Relaxed crystal structures

WO (Cccm), relaxed in r2SCAN+U:
{"group": "Cccm", "cell": {"a": 4.486, "b": 4.804, "c": 5.339}, "sites": [["W", "4e", 0.25, 0.25, 0], ["O", "4a", 0, 0, 0.25]]}

ZrWO4 (R-3m), relaxed in r2SCAN+U:
{"group": "R-3m", "cell": {"a": 3.541, "c": 17.525}, "sites": [["Zr", "3a", 0, 0, 0], ["W", "3b", 0, 0, 0.5], ["O", "6c", 0, 0, 0.127], ["O", "6c", 0, 0, 0.3774]]}

Zr2W2O7 (Fd-3m), relaxed in r2SCAN+U:
{"group": "Fd-3m", "origin": 2, "cell": {"a": 10.061}, "sites": [["W", "16c", 0, 0, 0], ["Zr", "16d", 0.5, 0.5, 0.5], ["O", "48f", 0.3672, 0.125, 0.125], ["O", "8b", 0.375, 0.375, 0.375]]}

W4O7 (Fd-3m), relaxed in r2SCAN+U:
{"group": "Fd-3m", "origin": 2, "cell": {"a": 9.901}, "sites": [["W", "16c", 0, 0, 0], ["W", "16d", 0.5, 0.5, 0.5], ["O", "48f", 0.372, 0.125, 0.125], ["O", "8b", 0.375, 0.375, 0.375]]}

Zr2WO6 (P42/nmc), relaxed in r2SCAN+U:
{"group": "P4_2/nmc", "origin": 2, "cell": {"a": 3.57, "c": 15.196}, "sites": [["W", "2a", 0.75, 0.25, 0.75], ["Zr", "4c", 0.75, 0.25, 0.0843], ["O", "4d", 0.25, 0.25, 0.0075], ["O", "4d", 0.25, 0.25, 0.1751], ["O", "4d", 0.25, 0.25, 0.3374]]}
